Relaxed structures from a DFT study of an O vacancy in amorphous Ga-Zn oxide (Ga:Zn = 1:5)

They can include metastable forms and reference structures, such as a clean host or a free molecule. Learned potentials proposed many of the starting structures, and made any amorphous part.

A periodic cell (Ga12O77Zn60, charge +2), relaxed in r2SCAN:
149
Lattice="12.4633 0 0 0 12.4633 0 0 0 12.4633" pbc="T T T"
O 2.245 4.389 0.111
O 7.325 3.213 0.18
Zn 9.052 6.507 0.368
O 7.242 7.107 0.449
O 6.454 12.445 0.616
O 2.994 11.93 0.804
Zn 0.486 4.909 0.91
O 3.3 7.084 0.883
O 0.162 9.13 0.888
O 5.222 9.604 0.893
Zn 11.948 7.296 1.007
Zn 7.306 9.079 1.005
Zn 10.593 9.761 1.018
O 4.616 2.58 1.163
Zn 2.716 2.786 1.204
Zn 7.459 1.516 1.305
O 11.906 3.366 1.268
O 10.076 7.819 1.289
Zn 4.851 11.61 1.387
Zn 10.331 0.366 1.59
Zn 9.984 3.728 1.557
Zn 6.205 5.918 1.587
Ga 4.311 8.33 1.839
Zn 1.703 0.182 2.069
O 9.305 1.939 2.092
O 12.19 0.511 2.162
Zn 1.444 9.414 2.204
O 0.468 6.298 2.402
Zn 2.393 6.44 2.517
O 10.318 10.998 2.489
O 1.97 2.018 2.806
Zn 0.012 2.334 2.84
O 7.839 9.31 2.818
Zn 5.394 3.039 2.924
O 10.108 5.13 2.906
O 5.541 7.422 2.872
O 6.265 4.741 3.037
O 2.876 8.458 3.017
O 6.887 1.67 3.159
Zn 9.763 7.056 3.188
O 1.399 11.015 3.19
O 4.686 11.448 3.339
Zn 12.004 11.517 3.471
O 3.23 5.146 3.619
Zn 9.398 9.834 3.789
Ga 6.968 8.084 3.874
Zn 5.562 0.596 3.978
Zn 8.624 1.947 3.989
O 11.061 8.347 4.046
O 8.151 6.762 4.226
Zn 12.305 6.82 4.298
Zn 2.925 11.242 4.302
O 11.496 2.75 4.403
Zn 4.954 5.553 4.36
Ga 10.54 4.336 4.511
Zn 2.711 2.112 4.59
O 4.624 2.265 4.577
Zn 7.569 4.956 4.569
Zn 3.26 8.006 4.943
Zn 5.481 10.505 4.966
O 8.891 3.638 5.077
Zn 2.057 5.055 5.113
O 1.596 6.935 5.291
O 6.715 9.101 5.432
O 11.91 11.377 5.426
O 2.514 0.308 5.499
O 3.649 9.839 5.457
O 11.49 5.503 5.582
O 8.941 0.896 5.71
O 4.786 7.028 5.697
Zn 11.339 9.321 5.737
Zn 10.176 12.023 5.743
O 1.73 3.378 5.836
O 6.043 4.473 5.77
O 9.504 10.148 5.765
O 5.822 12.263 5.76
Zn 12.292 2.679 6.121
Zn 5.58 2.695 6.309
Zn 0.857 12.267 6.463
Zn 4.134 0.285 6.626
Ga 5.995 7.998 6.734
Zn 7.392 0.22 6.808
Zn 9.027 2.675 6.845
Zn 1.153 7.217 7.141
Zn 5.59 5.45 7.288
O 12.015 8.44 7.272
Zn 3.248 9.846 7.316
O 10.823 3.234 7.427
Zn 8.545 9.722 7.368
O 0.58 1.476 7.517
O 4.161 2.033 7.545
O 7.218 2.104 7.494
Zn 2.259 2.472 7.502
Zn 11.401 5.135 7.547
O 7.062 6.744 7.569
O 1.451 11.002 7.814
O 7.349 11.09 7.946
O 5.205 8.956 8.099
O 4.152 11.458 8.078
O 2.404 8.334 8.201
O 4.062 5.772 8.277
O 0.792 5.721 8.378
Zn 0.75 9.453 8.57
Ga 5.719 10.68 8.663
Zn 10.925 7.878 8.804
Zn 11.689 2.136 8.866
Ga 2.502 5.148 8.91
Zn 8.447 6.514 8.859
O 9.129 8.676 8.941
O 10.396 5.982 9.062
Zn 3.98 7.587 9.109
Zn 2.435 11.951 9.06
O 2.455 3.368 9.323
O 10.736 0.52 9.411
Zn 7.062 2.054 9.422
Zn 4.096 2.131 9.508
O 12.422 8.489 10.031
O 8.867 2.836 10.062
O 3.129 0.661 10.277
O 7.793 0.391 10.416
O 7.676 5.531 10.365
Zn 0.732 6.785 10.405
O 5.583 2.763 10.454
O 12.029 3.233 10.529
O 2.539 6.174 10.487
O 5.558 10.91 10.49
Ga 9.448 1.151 10.568
Zn 9.179 9.637 10.601
Zn 11.041 4.939 10.73
O 4.851 7.618 10.82
Zn 11.55 11.966 10.836
Zn 1.509 3.272 11
O 0.961 11.429 10.983
Zn 6.289 6.477 11.196
Ga 8.268 4.052 11.286
Zn 5.243 9.308 11.435
Zn 0.21 9.687 11.525
Ga 6.938 11.67 11.508
O 10.698 10.301 11.573
Ga 2.225 0.136 11.764
O 7.778 10.014 11.839
O 12.203 6.083 11.91
O 10.501 0.814 12.097
Ga 3.427 5.816 12.057
Ga 5.523 3.281 12.215
O 1.446 1.746 12.293
Zn 11.939 2.113 12.267
O 9.676 4.785 12.272
O 5.156 5.144 12.305

A periodic cell (Ga12O77Zn60, charge +2), relaxed in HSE06:
149
Lattice="12.4633 0 0 0 12.4633 0 0 0 12.4633" pbc="T T T"
O 2.235 4.381 0.117
O 7.318 3.217 0.171
Zn 9.055 6.511 0.372
O 7.243 7.096 0.448
O 6.445 12.443 0.607
O 2.981 11.937 0.799
Zn 0.475 4.906 0.908
O 3.307 7.071 0.879
O 0.177 9.123 0.887
O 5.204 9.6 0.884
Zn 11.959 7.295 1.005
Zn 7.287 9.072 1.001
Zn 10.614 9.751 1.033
O 4.618 2.591 1.154
Zn 2.718 2.773 1.198
Zn 7.449 1.515 1.303
O 11.895 3.365 1.265
O 10.088 7.81 1.291
Zn 4.84 11.611 1.383
Zn 10.338 0.365 1.589
Zn 9.978 3.726 1.559
Zn 6.19 5.915 1.59
Ga 4.31 8.32 1.829
Zn 1.693 0.186 2.069
O 9.298 1.929 2.086
O 12.187 0.512 2.171
Zn 1.457 9.428 2.2
O 0.472 6.292 2.4
Zn 2.394 6.441 2.519
O 10.325 10.994 2.498
O 1.968 2.02 2.805
Zn 0.01 2.335 2.836
O 5.551 7.434 2.849
O 7.859 9.288 2.808
Zn 5.402 3.037 2.921
O 10.1 5.127 2.91
O 6.259 4.743 3.047
O 2.88 8.452 3.002
O 6.883 1.664 3.155
Zn 9.757 7.052 3.195
O 1.401 11.02 3.189
O 4.682 11.46 3.334
Zn 12.008 11.519 3.479
O 3.229 5.156 3.63
Zn 9.399 9.834 3.796
Ga 6.97 8.079 3.86
Zn 5.558 0.602 3.988
Zn 8.62 1.94 3.983
O 11.053 8.34 4.059
O 8.142 6.761 4.23
Zn 12.303 6.819 4.302
Zn 2.925 11.246 4.304
O 11.502 2.761 4.402
Zn 4.952 5.534 4.379
Ga 10.537 4.333 4.508
Zn 2.712 2.109 4.59
O 4.624 2.269 4.578
Zn 7.565 4.954 4.577
Zn 3.262 8.003 4.934
Zn 5.469 10.511 4.958
O 8.891 3.635 5.068
Zn 2.057 5.059 5.116
O 1.593 6.938 5.293
O 6.701 9.102 5.4
O 11.909 11.383 5.433
O 2.514 0.307 5.502
O 3.641 9.836 5.451
O 11.486 5.495 5.579
O 8.942 0.891 5.706
O 4.795 7.033 5.686
Zn 11.336 9.324 5.742
O 1.734 3.381 5.837
O 6.042 4.475 5.791
O 9.503 10.147 5.782
Zn 10.172 12.012 5.764
O 5.817 12.263 5.761
Zn 12.294 2.698 6.121
Zn 5.571 2.697 6.317
Zn 0.861 12.265 6.478
Zn 4.132 0.284 6.63
Ga 5.999 8.009 6.709
Zn 7.388 0.222 6.803
Zn 9.023 2.67 6.83
Zn 1.154 7.218 7.144
Zn 5.613 5.473 7.302
O 12.014 8.439 7.276
Zn 3.251 9.849 7.312
O 10.818 3.239 7.424
Zn 8.567 9.733 7.404
O 0.572 1.48 7.51
O 4.151 2.028 7.546
O 7.218 2.099 7.5
Zn 2.25 2.478 7.503
Zn 11.389 5.139 7.546
O 7.071 6.774 7.562
O 1.46 11.003 7.826
O 7.351 11.093 7.946
O 5.213 8.964 8.073
O 4.158 11.453 8.08
O 2.411 8.335 8.195
O 4.053 5.772 8.256
O 0.801 5.721 8.38
Zn 0.759 9.442 8.558
Ga 5.725 10.677 8.655
Zn 10.938 7.881 8.821
Zn 11.677 2.13 8.855
Ga 2.507 5.154 8.914
Zn 8.446 6.523 8.867
O 9.145 8.682 8.967
O 10.397 5.988 9.063
Zn 3.997 7.584 9.086
Zn 2.46 11.931 9.075
O 2.458 3.377 9.321
O 10.727 0.516 9.415
Zn 7.072 2.05 9.43
Zn 4.089 2.133 9.508
O 12.44 8.492 10.036
O 8.866 2.83 10.079
O 3.132 0.66 10.286
O 7.801 0.386 10.426
O 7.661 5.525 10.356
Zn 0.746 6.786 10.407
O 5.582 2.761 10.451
O 12.029 3.23 10.524
O 2.547 6.159 10.495
O 5.568 10.909 10.477
Ga 9.45 1.149 10.574
Zn 9.183 9.646 10.626
Zn 11.039 4.935 10.734
O 4.868 7.634 10.789
Zn 11.547 11.965 10.84
Zn 1.504 3.272 10.992
O 0.963 11.434 10.984
Zn 6.28 6.475 11.207
Ga 8.26 4.057 11.283
Zn 5.214 9.319 11.429
Zn 0.217 9.693 11.527
Ga 6.933 11.669 11.506
O 10.71 10.302 11.585
Ga 2.22 0.141 11.762
O 7.777 10.024 11.848
O 12.206 6.08 11.904
O 10.506 0.814 12.093
Ga 3.416 5.794 12.067
Ga 5.523 3.281 12.206
O 1.442 1.745 12.286
Zn 11.937 2.122 12.26
O 9.664 4.787 12.265
O 5.146 5.139 12.3

A periodic cell (Ga12O77Zn60, charge +2), relaxed in r2SCAN:
149
Lattice="12.4633 0 0 0 12.4633 0 0 0 12.4633" pbc="T T T"
O 7.235 3.244 0.095
O 2.21 4.42 0.193
O 6.293 0.039 0.524
O 7.377 6.973 0.628
O 0.323 9.259 0.812
O 2.904 11.556 0.786
Zn 0.408 4.952 0.875
O 5.265 9.515 0.892
O 3.387 6.882 0.962
Zn 12.029 7.464 0.964
O 10.098 7.964 1.128
Zn 7.354 9.058 1.084
Zn 10.792 9.907 1.06
O 11.829 3.405 1.159
Zn 7.385 1.5 1.276
O 4.655 2.903 1.385
Zn 9.911 3.763 1.4
Zn 4.864 11.491 1.426
Zn 10.251 0.429 1.573
Zn 1.74 0.526 1.836
Ga 4.335 8.227 1.809
Zn 1.779 9.985 1.82
O 12.166 0.735 1.924
Zn 2.92 3.625 1.912
O 9.193 1.987 2.011
Zn 7.029 6.052 2.3
O 0.329 6.324 2.365
Zn 2.208 6.603 2.547
O 10.475 11.113 2.538
Zn 12.441 2.501 2.793
O 9.873 5.1 2.806
O 2.829 8.607 2.835
O 1.96 2.2 2.856
Zn 9.727 7.032 2.865
O 7.85 9.483 2.893
O 5.542 7.484 2.993
Zn 5.621 3.13 3.094
O 1.419 11.362 3.108
O 6.899 1.646 3.181
O 4.729 11.457 3.372
O 2.998 5.006 3.461
Zn 12.085 11.937 3.459
O 6.301 4.838 3.613
Zn 9.598 9.818 3.719
Ga 6.96 8.299 3.943
Zn 5.584 0.595 4.035
Zn 8.669 2.025 3.986
O 8.054 6.827 3.954
Zn 4.68 5.776 4.095
O 10.775 8.146 4.113
O 11.167 2.769 4.181
Zn 12.224 6.82 4.234
Zn 2.931 11.281 4.237
Ga 10.364 4.405 4.446
Zn 2.772 2.003 4.627
O 4.702 2.406 4.728
Zn 3.09 8.1 4.801
O 1.561 6.864 5.034
O 8.751 3.775 5.225
Zn 1.853 4.893 5.216
Zn 7.575 5.345 5.236
Zn 5.378 10.493 5.197
O 11.931 0.186 5.303
O 3.537 9.838 5.43
O 11.44 5.46 5.5
O 2.652 0.254 5.561
O 4.429 6.906 5.622
O 6.575 8.952 5.628
O 8.912 0.917 5.696
O 1.494 3.058 5.727
O 9.637 10.189 5.66
Zn 10.198 11.99 5.732
Zn 12.08 2.236 5.802
O 5.811 12.294 5.816
Zn 10.546 8.302 6.051
Zn 5.575 2.397 6.433
Zn 0.958 12.264 6.441
Ga 5.787 7.465 6.702
Zn 7.461 0.124 6.806
Zn 9.106 2.614 6.838
Zn 4.11 0.117 6.866
Zn 8.24 9.527 6.911
O 7.053 6.156 6.958
Zn 1.267 7.109 6.972
O 12.019 8.025 7.237
O 11.009 2.993 7.319
Zn 3.039 9.818 7.306
Zn 11.772 4.892 7.406
O 7.181 2.086 7.48
Zn 2.168 2.523 7.508
O 1.406 5.206 7.454
O 4.085 1.938 7.612
O 9.211 7.978 7.575
O 1.327 10.83 7.691
O 7.406 10.947 7.862
O 0.884 1.148 7.99
O 4.302 11.066 7.984
O 2.459 8.178 8.128
O 5.637 8.454 8.281
Zn 0.57 9.253 8.374
O 4.331 5.582 8.497
Ga 5.838 10.339 8.606
Zn 8.023 6.742 8.653
Ga 2.612 5.042 8.837
Zn 11.814 2.039 8.901
Zn 10.698 7.563 8.887
Zn 4.011 7.493 9.118
Zn 1.708 12.139 9.069
O 11.435 5.714 9.156
O 10.66 0.517 9.368
Zn 7.018 1.919 9.403
O 2.508 3.298 9.45
Zn 3.957 1.87 9.57
Zn 5.481 4.651 9.634
O 12.297 8.466 9.94
O 8.776 2.839 9.978
O 3.173 0.275 10.179
O 7.249 5.409 10.154
Zn 0.445 6.67 10.296
O 9.147 7.556 10.334
O 7.752 0.386 10.425
O 5.498 2.748 10.37
O 2.284 6.116 10.35
O 5.726 10.694 10.429
Ga 9.414 1.185 10.54
O 12.153 3.004 10.632
Zn 11.17 4.675 10.827
O 0.867 11.419 10.834
Zn 11.421 11.95 10.807
O 4.681 7.521 10.968
Zn 9.259 9.317 10.994
Zn 1.623 3.134 11.192
Ga 8.17 4.087 11.173
Zn 5.112 9.26 11.438
Zn 0.186 9.625 11.388
Ga 6.951 11.614 11.511
Zn 6.247 6.519 11.581
O 10.745 10.32 11.609
O 4.906 4.982 11.671
Ga 2.272 12.363 11.706
Ga 3.279 5.869 11.916
O 12.102 6.135 11.981
O 10.411 0.806 12.073
O 9.591 4.822 12.08
O 7.894 10.114 12.056
Zn 9.289 6.791 12.193
O 1.547 1.482 12.338
Ga 5.422 3.288 12.253
Zn 12.042 1.891 12.395

A periodic cell (Ga12O77Zn60, charge +2), relaxed in HSE06:
149
Lattice="12.4633 0 0 0 12.4633 0 0 0 12.4633" pbc="T T T"
O 7.228 3.245 0.094
O 2.202 4.413 0.199
O 6.292 0.033 0.525
O 7.365 6.975 0.624
O 0.325 9.247 0.801
O 2.894 11.56 0.778
Zn 0.398 4.949 0.876
O 3.384 6.883 0.948
O 5.249 9.512 0.889
Zn 12.027 7.455 0.957
O 10.1 7.952 1.126
Zn 7.343 9.061 1.081
Zn 10.799 9.89 1.056
O 11.825 3.401 1.163
Zn 7.376 1.501 1.283
O 4.666 2.913 1.384
Zn 9.911 3.76 1.412
Zn 4.856 11.49 1.426
Zn 10.26 0.425 1.572
Zn 1.733 0.519 1.835
Ga 4.334 8.216 1.799
Zn 1.773 9.972 1.82
O 12.169 0.726 1.933
Zn 2.924 3.61 1.91
O 9.191 1.974 2.014
Zn 7.019 6.06 2.303
O 0.334 6.325 2.361
Zn 2.211 6.597 2.543
O 10.483 11.102 2.532
Zn 12.442 2.49 2.788
O 9.879 5.097 2.817
O 2.836 8.595 2.826
O 1.965 2.191 2.856
Zn 9.733 7.03 2.87
O 7.852 9.48 2.889
O 5.545 7.491 2.983
Zn 5.624 3.133 3.104
O 1.423 11.345 3.106
O 6.898 1.65 3.185
O 4.732 11.468 3.371
O 3.002 5.006 3.459
Zn 12.093 11.922 3.46
O 6.298 4.842 3.619
Zn 9.599 9.823 3.719
O 8.049 6.832 3.941
Ga 6.962 8.301 3.932
Zn 5.584 0.601 4.046
Zn 8.666 2.022 3.988
Zn 4.68 5.774 4.098
O 10.778 8.145 4.116
O 11.181 2.771 4.185
Zn 12.232 6.825 4.236
Zn 2.935 11.283 4.236
Ga 10.378 4.4 4.447
Zn 2.772 2.002 4.631
O 4.704 2.404 4.735
Zn 3.102 8.105 4.796
O 1.572 6.865 5.03
O 8.764 3.783 5.224
Zn 1.854 4.893 5.211
Zn 7.588 5.352 5.228
Zn 5.377 10.499 5.193
O 11.937 0.176 5.305
O 3.54 9.842 5.429
O 11.458 5.45 5.491
O 2.651 0.25 5.561
O 4.45 6.918 5.614
O 6.582 8.96 5.61
O 8.911 0.917 5.705
O 1.503 3.06 5.734
O 9.646 10.201 5.658
Zn 12.085 2.239 5.805
Zn 10.205 12.003 5.751
O 5.813 12.296 5.821
Zn 10.56 8.33 6.056
Zn 0.962 12.26 6.448
Zn 5.562 2.401 6.451
Ga 5.805 7.479 6.687
Zn 7.454 0.135 6.816
Zn 9.102 2.618 6.831
Zn 4.109 0.113 6.863
Zn 8.251 9.541 6.908
O 7.065 6.172 6.952
Zn 1.28 7.102 6.966
O 12.034 8.025 7.227
O 11.009 2.994 7.32
Zn 3.043 9.827 7.307
Zn 11.776 4.892 7.406
O 7.176 2.089 7.491
Zn 2.165 2.519 7.516
O 1.41 5.205 7.465
O 4.078 1.929 7.619
O 9.223 7.997 7.579
O 1.33 10.829 7.698
O 7.408 10.95 7.865
O 0.878 1.147 7.993
O 4.312 11.065 7.982
O 2.469 8.179 8.12
O 5.645 8.462 8.263
Zn 0.59 9.236 8.366
O 4.325 5.573 8.505
Zn 8.032 6.757 8.649
Ga 5.842 10.341 8.605
Ga 2.609 5.042 8.846
Zn 11.799 2.029 8.899
Zn 10.709 7.569 8.884
Zn 4.027 7.488 9.105
Zn 1.693 12.14 9.077
O 11.43 5.718 9.154
O 10.645 0.512 9.371
Zn 7.021 1.923 9.419
O 2.508 3.3 9.453
Zn 3.95 1.867 9.575
Zn 5.48 4.652 9.645
O 12.307 8.468 9.936
O 8.773 2.836 9.999
O 3.163 0.273 10.184
O 7.245 5.403 10.165
Zn 0.44 6.671 10.299
O 9.14 7.563 10.332
O 7.753 0.387 10.436
O 5.49 2.747 10.377
O 2.278 6.105 10.358
O 5.727 10.698 10.423
Ga 9.411 1.181 10.547
O 12.144 3.004 10.629
Zn 11.162 4.677 10.823
O 0.856 11.426 10.836
Zn 11.404 11.94 10.808
O 4.69 7.537 10.953
Zn 9.241 9.328 10.985
Zn 1.61 3.132 11.187
Ga 8.165 4.088 11.181
Zn 5.091 9.277 11.436
Zn 0.182 9.632 11.383
Ga 6.943 11.616 11.51
Zn 6.236 6.524 11.576
O 10.739 10.311 11.605
O 4.896 4.984 11.674
Ga 2.262 12.365 11.704
Ga 3.265 5.853 11.92
O 12.102 6.125 11.978
O 7.879 10.115 12.05
O 10.415 0.801 12.07
O 9.583 4.821 12.08
Zn 9.275 6.789 12.189
O 1.536 1.478 12.331
Ga 5.422 3.297 12.253
Zn 12.037 1.898 12.393

A periodic cell (Ga12O77Zn60, charge +2), relaxed in r2SCAN:
149
Lattice="12.4633 0 0 0 12.4633 0 0 0 12.4633" pbc="T T T"
O 7.278 3.144 0.221
O 2.202 4.469 0.162
Zn 9.156 6.466 0.417
O 7.27 6.936 0.384
O 0.813 8.738 0.519
O 6.456 12.411 0.605
Zn 9.9 9.883 0.808
O 2.996 11.916 0.843
O 5.244 9.533 0.905
Zn 0.411 4.999 0.975
O 3.425 7.012 0.959
O 4.559 2.521 1.149
Zn 11.926 7.503 1.142
Zn 7.225 8.821 1.083
Zn 2.669 2.867 1.236
Zn 7.466 1.465 1.325
O 11.904 3.392 1.288
O 10.047 7.893 1.301
Zn 4.854 11.577 1.404
Zn 10.373 0.37 1.535
Zn 9.971 3.697 1.544
Zn 6.188 5.822 1.548
Ga 4.364 8.283 1.93
Zn 1.625 9.48 2.004
Zn 1.705 0.189 2.106
O 9.302 1.916 2.083
O 12.197 0.491 2.192
O 10.271 10.995 2.397
O 0.431 6.367 2.454
Zn 2.355 6.478 2.528
O 1.952 2.023 2.812
Zn 12.456 2.322 2.843
O 10.049 5.169 2.822
Zn 5.371 2.999 2.891
O 5.631 7.376 2.907
O 7.855 9.232 2.858
O 6.235 4.697 3.029
O 2.925 8.472 3.057
O 1.398 10.949 3.134
O 6.859 1.619 3.16
Zn 9.74 7.088 3.229
O 4.677 11.384 3.349
Zn 11.983 11.414 3.403
O 3.189 5.181 3.639
Zn 9.425 9.854 3.76
Zn 5.504 0.564 3.973
Zn 8.602 1.933 3.964
Ga 7.004 8.06 3.978
O 11.032 8.396 4.051
Zn 4.922 5.584 4.323
O 8.176 6.733 4.333
Zn 12.294 6.885 4.329
Zn 2.894 11.188 4.31
O 11.466 2.803 4.381
Ga 10.497 4.384 4.437
O 4.58 2.245 4.527
Zn 2.673 2.085 4.605
Zn 7.511 4.942 4.574
O 8.866 3.642 5.006
Zn 3.244 8.018 4.992
Zn 5.47 10.501 5.029
Zn 2.018 5.089 5.141
O 1.579 6.975 5.303
O 11.924 11.393 5.385
O 2.515 0.267 5.504
O 11.398 5.561 5.523
O 6.715 9.101 5.506
O 3.642 9.846 5.522
O 8.927 0.909 5.701
O 5.963 4.493 5.747
O 9.493 10.216 5.72
Zn 10.204 12.071 5.695
O 1.713 3.38 5.8
O 4.781 7.033 5.754
Zn 11.31 9.352 5.766
O 5.76 12.289 5.773
Zn 12.266 2.718 6.096
Zn 5.494 2.7 6.228
Zn 0.846 12.278 6.481
Zn 4.089 0.243 6.709
Zn 7.351 0.265 6.776
Zn 9.05 2.694 6.759
Ga 6.008 7.99 6.805
Zn 5.426 5.46 7.242
Zn 1.113 7.26 7.158
O 11.979 8.462 7.294
O 7.193 2.205 7.373
O 10.787 3.276 7.413
Zn 8.574 9.849 7.356
Zn 3.233 9.871 7.381
O 0.556 1.515 7.485
O 4.124 2.044 7.531
Zn 2.222 2.536 7.499
Zn 11.384 5.178 7.483
O 6.998 6.669 7.628
O 1.444 11.026 7.85
O 7.285 11.153 7.9
O 0.79 5.586 8.079
O 2.381 8.348 8.237
O 5.215 8.926 8.181
O 4.168 11.437 8.201
O 3.997 5.737 8.374
Zn 0.711 9.469 8.589
Ga 5.753 10.651 8.744
Zn 8.42 6.253 8.781
Zn 11.7 2.217 8.854
Ga 2.359 5.191 8.927
Zn 10.852 7.956 8.872
O 9.206 8.973 8.94
O 10.342 6.019 9.035
Zn 3.952 7.568 9.107
Zn 6.925 2.539 9.188
Zn 2.399 11.921 9.171
O 2.413 3.393 9.344
O 10.826 0.571 9.385
Zn 4.019 2.147 9.497
O 8.658 2.582 10.121
O 12.369 8.553 10.061
O 7.559 5.226 10.225
O 3.235 0.628 10.331
O 5.541 2.733 10.438
Zn 9.246 10.159 10.439
Ga 9.44 0.979 10.526
O 12.03 3.337 10.505
O 2.379 6.184 10.536
O 8.331 12.012 10.511
O 5.791 10.637 10.601
Zn 11.072 5.051 10.711
Zn 11.686 12.118 10.848
Zn 0.799 7.135 10.932
O 4.774 7.419 10.866
Zn 1.503 3.385 11.046
O 1.054 11.506 10.968
Zn 6.3 6.303 11.131
Ga 8.26 3.919 11.329
Zn 5.123 9.12 11.482
Zn 0.176 9.816 11.578
O 10.799 10.48 11.611
Ga 7.095 11.409 11.713
Ga 2.283 0.213 11.815
Ga 3.453 5.854 12.029
O 12.054 6.151 12.032
O 10.535 0.912 12.078
Zn 11.934 2.226 12.223
Ga 5.486 3.208 12.213
O 9.653 4.729 12.222
O 8.136 9.915 12.232
O 1.45 1.804 12.289
O 5.136 5.06 12.282

A periodic cell (Ga12O77Zn60, charge +2), relaxed in HSE06:
149
Lattice="12.4633 0 0 0 12.4633 0 0 0 12.4633" pbc="T T T"
O 7.27 3.154 0.212
O 2.193 4.459 0.163
Zn 9.15 6.473 0.409
O 7.268 6.931 0.383
O 0.811 8.743 0.526
O 6.452 12.409 0.597
Zn 9.895 9.876 0.833
O 2.986 11.928 0.833
O 5.228 9.529 0.896
Zn 0.402 4.995 0.974
O 3.42 7.002 0.951
O 4.562 2.535 1.14
Zn 11.932 7.494 1.137
Zn 7.212 8.818 1.085
Zn 2.669 2.847 1.224
Zn 7.453 1.47 1.322
O 11.895 3.39 1.287
O 10.054 7.884 1.301
Zn 4.845 11.58 1.397
Zn 10.376 0.373 1.541
Zn 9.967 3.699 1.547
Zn 6.176 5.822 1.55
Ga 4.361 8.271 1.912
Zn 1.633 9.478 2.007
Zn 1.694 0.19 2.101
O 9.293 1.912 2.076
O 12.193 0.49 2.198
O 10.264 10.999 2.419
O 0.434 6.361 2.452
Zn 2.357 6.478 2.534
O 1.95 2.021 2.809
Zn 12.455 2.32 2.839
O 10.043 5.166 2.829
Zn 5.378 2.997 2.889
O 5.643 7.389 2.874
O 7.882 9.205 2.852
O 6.229 4.701 3.036
O 2.935 8.466 3.044
O 1.398 10.95 3.128
O 6.854 1.616 3.156
Zn 9.729 7.086 3.234
O 4.673 11.4 3.342
Zn 11.987 11.415 3.407
O 3.187 5.192 3.654
Zn 9.424 9.851 3.781
Zn 5.501 0.572 3.984
Zn 8.598 1.928 3.957
Ga 7.001 8.052 3.963
O 11.023 8.388 4.066
Zn 4.921 5.558 4.341
O 8.164 6.73 4.339
Zn 12.292 6.883 4.329
Zn 2.892 11.191 4.308
O 11.469 2.807 4.379
Ga 10.497 4.378 4.436
O 4.581 2.25 4.529
Zn 2.674 2.083 4.602
Zn 7.51 4.937 4.58
O 8.868 3.638 4.999
Zn 3.249 8.014 4.984
Zn 5.457 10.508 5.014
Zn 2.014 5.093 5.148
O 1.577 6.981 5.3
O 11.923 11.397 5.387
O 2.514 0.266 5.503
O 11.402 5.549 5.518
O 6.699 9.104 5.468
O 3.634 9.843 5.514
O 8.927 0.905 5.695
O 4.797 7.038 5.74
O 9.496 10.215 5.749
Zn 10.199 12.06 5.711
O 1.716 3.38 5.798
O 5.964 4.49 5.765
Zn 11.311 9.355 5.772
O 5.757 12.287 5.775
Zn 12.269 2.735 6.096
Zn 5.486 2.702 6.237
Zn 0.85 12.276 6.489
Zn 4.087 0.242 6.71
Zn 9.047 2.687 6.744
Zn 7.349 0.266 6.771
Ga 6.017 8.007 6.78
Zn 5.453 5.492 7.247
Zn 1.118 7.258 7.156
O 11.981 8.46 7.299
O 7.194 2.198 7.382
O 10.783 3.281 7.411
Zn 3.236 9.876 7.374
Zn 8.602 9.867 7.404
O 0.551 1.517 7.479
O 4.114 2.039 7.532
Zn 2.213 2.544 7.5
Zn 11.382 5.182 7.484
O 7.014 6.701 7.617
O 1.455 11.024 7.852
O 7.29 11.158 7.905
O 0.804 5.579 8.066
O 2.391 8.348 8.227
O 5.226 8.936 8.155
O 4.173 11.434 8.204
O 3.99 5.743 8.349
Zn 0.725 9.458 8.577
Ga 5.757 10.651 8.736
Zn 11.688 2.208 8.844
Zn 8.418 6.263 8.791
Ga 2.366 5.2 8.927
Zn 10.87 7.958 8.888
O 10.345 6.026 9.036
O 9.222 8.971 8.973
Zn 3.971 7.568 9.085
Zn 6.939 2.518 9.2
Zn 2.413 11.904 9.181
O 2.419 3.405 9.341
O 10.821 0.566 9.393
Zn 4.014 2.147 9.496
O 8.657 2.575 10.143
O 12.392 8.557 10.066
O 7.556 5.234 10.228
O 3.231 0.63 10.333
O 5.54 2.732 10.434
Ga 9.445 0.976 10.536
O 12.029 3.333 10.501
O 2.383 6.17 10.543
Zn 9.248 10.154 10.477
O 8.338 12.013 10.529
O 5.8 10.641 10.589
Zn 11.071 5.046 10.714
O 4.783 7.44 10.843
Zn 0.814 7.142 10.948
Zn 11.677 12.108 10.857
Zn 1.498 3.381 11.035
O 1.054 11.508 10.964
Zn 6.29 6.31 11.141
Ga 8.254 3.926 11.328
Zn 5.107 9.136 11.474
Zn 0.182 9.818 11.58
O 10.806 10.474 11.637
Ga 7.092 11.409 11.711
Ga 2.277 0.214 11.807
Ga 3.437 5.831 12.038
O 12.059 6.148 12.026
O 10.543 0.907 12.079
Zn 11.931 2.232 12.219
Ga 5.484 3.213 12.203
O 9.644 4.732 12.216
O 8.129 9.921 12.247
O 1.446 1.801 12.277
O 5.124 5.06 12.273
